Relaxed structures: Pnma TiSi(210) on I4/mcm Ta2Si(101)

2 cells of TiSi(210) on 4 of Ta2Si(101), with [001] along [1-1-1]; the film is strained by +0.8% and −0.1% in the plane and +0.0% along its normal. The learned potential PET-MAD placed the film on the substrate, for up to three pairs of terminations. DFT then relaxed up to 6 Å on each side of the interface, with the rest of the substrate held and the rest of the film rigid, and the same atoms of each slab alone.

The interface (64 Si, 48 Ta and 40 Ti atoms), relaxed in r2SCAN+rVV10:
152
Lattice="5.0281 0 0 0.0279 19.4666 0 0 0 35.84" pbc="T T F"
Si 0.521 0.438 6.747
Si 1.785 5.304 6.747
Si 3.049 10.171 6.747
Si 4.313 15.038 6.747
Ta 4.24 4.57 6.828
Ta 0.476 9.437 6.828
Ta 1.74 14.304 6.828
Ta 3.004 19.17 6.828
Ta 1.893 2.671 7.387
Ta 3.157 7.538 7.387
Ta 4.421 12.405 7.387
Ta 0.657 17.271 7.387
Ta 4.339 2.1 8.53
Ta 0.575 6.966 8.53
Ta 1.839 11.833 8.53
Ta 3.103 16.7 8.53
Si 0.666 4.367 8.908
Si 1.93 9.234 8.908
Si 3.194 14.101 8.908
Si 4.458 18.967 8.908
Ta 1.887 0.18 9.219
Ta 3.151 5.046 9.219
Ta 4.415 9.913 9.219
Ta 0.651 14.78 9.219
Ta 1.891 2.678 10.465
Ta 3.155 7.544 10.465
Ta 4.419 12.411 10.465
Ta 0.655 17.278 10.465
Si 4.412 3.393 10.818
Si 0.648 8.26 10.818
Si 1.912 13.127 10.818
Si 3.176 17.993 10.818
Ta 4.467 0.783 11.188
Ta 0.703 5.65 11.188
Ta 1.967 10.517 11.188
Ta 3.231 15.383 11.188
Ta 3.157 5.024 12.433
Ta 4.404 9.894 12.444
Ta 1.907 0.173 12.462
Ta 0.655 14.774 12.458
Si 3.193 2.423 12.797
Si 4.445 7.282 12.772
Si 0.654 12.16 12.777
Si 1.938 17.037 12.799
Ta 0.678 3.12 13.097
Ta 1.931 7.996 13.086
Ta 3.169 12.871 13.097
Ta 4.453 17.74 13.105
Ta 4.484 0.778 14.425
Ta 0.696 5.619 14.389
Ta 1.895 10.501 14.403
Ta 3.181 15.393 14.428
Si 1.924 1.515 14.749
Si 3.18 6.33 14.671
Si 4.392 11.208 14.71
Si 0.653 16.125 14.746
Ta 4.448 8.596 15.033
Ta 0.649 13.485 15.034
Ta 3.284 3.742 15.079
Ta 2.058 18.363 15.091
Ta 3.027 12.78 16.246
Ta 1.865 7.906 16.257
Ta 0.709 3.099 16.536
Ta 4.482 17.698 16.488
Si 1.987 5.375 16.779
Ta 4.538 6.008 16.803
Si 3.154 10.173 16.762
Si 4.463 15.019 16.796
Si 0.798 0.477 16.867
Ta 3.355 1.226 16.853
Ta 0.602 10.948 16.951
Ta 1.935 15.871 16.952
Si 3.301 3.84 18.05
Si 2.436 18.492 18.105
Si 2.018 8.973 18.584
Si 3.354 13.84 18.585
Ti 3.179 6.524 18.928
Ti 2.373 11.511 18.928
Ti 2.024 1.59 19.032
Ti 3.63 16.332 19.039
Si 4.625 2.194 19.143
Si 0.605 7.037 19.118
Ti 0.812 4.482 19.226
Ti 4.538 9.358 19.184
Ti 0.944 14.28 19.254
Si 1.031 16.879 19.261
Ti 4.707 19.101 19.277
Si 4.912 11.948 19.351
Ti 3.325 3.854 21.014
Si 2.074 6.145 21.033
Si 3.374 1.275 21.06
Ti 2.18 8.735 21.148
Si 3.441 11.027 21.076
Ti 3.474 13.599 21.148
Si 2.283 15.882 21.073
Ti 2.257 18.455 21.055
Ti 0.878 1.855 21.608
Ti 4.571 6.688 21.616
Ti 4.762 16.461 21.634
Ti 0.979 11.564 21.672
Si 0.721 4.384 21.78
Si 4.797 9.243 21.784
Si 0.859 14.132 21.811
Si 4.845 19.005 21.804
Si 2.255 3.448 23.392
Si 3.334 8.312 23.434
Si 2.295 13.181 23.444
Si 3.356 18.046 23.412
Ti 3.408 1.141 23.58
Ti 2.191 6.009 23.579
Ti 3.422 10.875 23.58
Ti 2.205 15.743 23.579
Ti 4.699 4.018 24.067
Ti 0.906 8.885 24.067
Ti 4.713 13.752 24.067
Ti 0.92 18.619 24.067
Si 0.81 1.709 24.213
Si 4.788 6.576 24.213
Si 0.824 11.443 24.213
Si 4.802 16.309 24.213
Si 2.292 0.799 25.828
Si 3.305 5.667 25.83
Si 2.306 10.532 25.828
Si 3.319 15.4 25.83
Ti 2.164 3.351 26.011
Ti 3.445 8.218 26.012
Ti 2.178 13.084 26.011
Ti 3.459 17.951 26.012
Ti 4.709 1.37 26.513
Ti 0.889 6.237 26.513
Ti 4.723 11.104 26.513
Ti 0.903 15.97 26.513
Si 4.722 3.929 26.603
Si 0.885 8.796 26.602
Si 4.736 13.662 26.603
Si 0.899 18.529 26.602
Ti 2.188 0.738 28.329
Ti 3.409 5.604 28.331
Ti 2.202 10.471 28.329
Ti 3.423 15.337 28.331
Si 3.387 3.026 28.476
Si 2.217 7.893 28.474
Si 3.401 12.759 28.476
Si 2.231 17.626 28.474
Ti 0.927 3.619 28.737
Ti 4.679 8.488 28.735
Ti 0.941 13.352 28.737
Ti 4.693 18.221 28.735
Si 4.797 1.26 29.179
Si 0.802 6.125 29.176
Si 4.811 10.993 29.179
Si 0.816 15.858 29.176

The strained slab of Pnma TiSi(210) alone (40 Si and 40 Ti atoms), relaxed in r2SCAN+rVV10:
80
Lattice="5.0281 0 0 0.0279 19.4666 0 0 0 24" pbc="T T F"
Si 3.317 4.053 6.663
Si 2.327 8.919 6.663
Si 3.331 13.786 6.663
Si 2.341 18.653 6.663
Ti 2.166 1.696 7.071
Ti 3.474 6.562 7.072
Ti 2.18 11.429 7.071
Ti 3.488 16.295 7.072
Si 4.742 2.28 7.324
Si 0.898 7.147 7.322
Si 4.756 12.013 7.324
Si 0.912 16.88 7.322
Ti 0.905 4.574 7.487
Ti 4.739 9.44 7.486
Ti 0.919 14.307 7.487
Ti 4.753 19.174 7.486
Si 3.412 1.347 9.199
Si 2.224 6.213 9.199
Si 3.426 11.08 9.199
Si 2.238 15.946 9.199
Ti 3.429 3.917 9.324
Ti 2.217 8.784 9.323
Ti 3.443 13.65 9.324
Ti 2.231 18.517 9.323
Ti 0.943 1.914 9.794
Ti 4.694 6.78 9.793
Ti 0.957 11.647 9.794
Ti 4.708 16.514 9.793
Si 0.822 4.472 9.995
Si 4.825 9.338 9.995
Si 0.836 14.205 9.995
Si 4.839 19.071 9.995
Si 2.288 3.525 11.61
Si 3.355 8.392 11.61
Si 2.302 13.258 11.61
Si 3.369 18.125 11.61
Ti 3.428 1.224 11.755
Ti 2.21 6.092 11.754
Ti 3.442 10.957 11.755
Ti 2.224 15.825 11.754
Ti 4.719 4.101 12.242
Ti 0.926 8.968 12.242
Ti 4.733 13.834 12.242
Ti 0.94 18.701 12.242
Si 0.83 1.792 12.388
Si 4.807 6.659 12.389
Si 0.843 11.525 12.388
Si 4.821 16.392 12.389
Si 2.311 0.882 14.003
Si 3.324 5.75 14.005
Si 2.325 10.615 14.003
Si 3.338 15.483 14.005
Ti 2.183 3.434 14.186
Ti 3.465 8.3 14.187
Ti 2.197 13.167 14.186
Ti 3.479 18.034 14.187
Ti 4.728 1.453 14.688
Ti 0.909 6.32 14.688
Ti 4.742 11.186 14.688
Ti 0.923 16.053 14.688
Si 4.742 4.012 14.778
Si 0.904 8.879 14.777
Si 4.756 13.745 14.778
Si 0.918 18.612 14.777
Ti 2.207 0.82 16.504
Ti 3.429 5.686 16.506
Ti 2.221 10.554 16.504
Ti 3.443 15.42 16.506
Si 2.236 7.976 16.649
Si 2.25 17.709 16.649
Si 3.407 3.108 16.651
Si 3.421 12.842 16.651
Ti 0.946 3.701 16.912
Ti 4.699 8.57 16.911
Ti 0.96 13.435 16.912
Ti 4.712 18.303 16.911
Si 4.816 1.342 17.354
Si 0.821 6.207 17.351
Si 4.83 11.075 17.354
Si 0.835 15.94 17.351
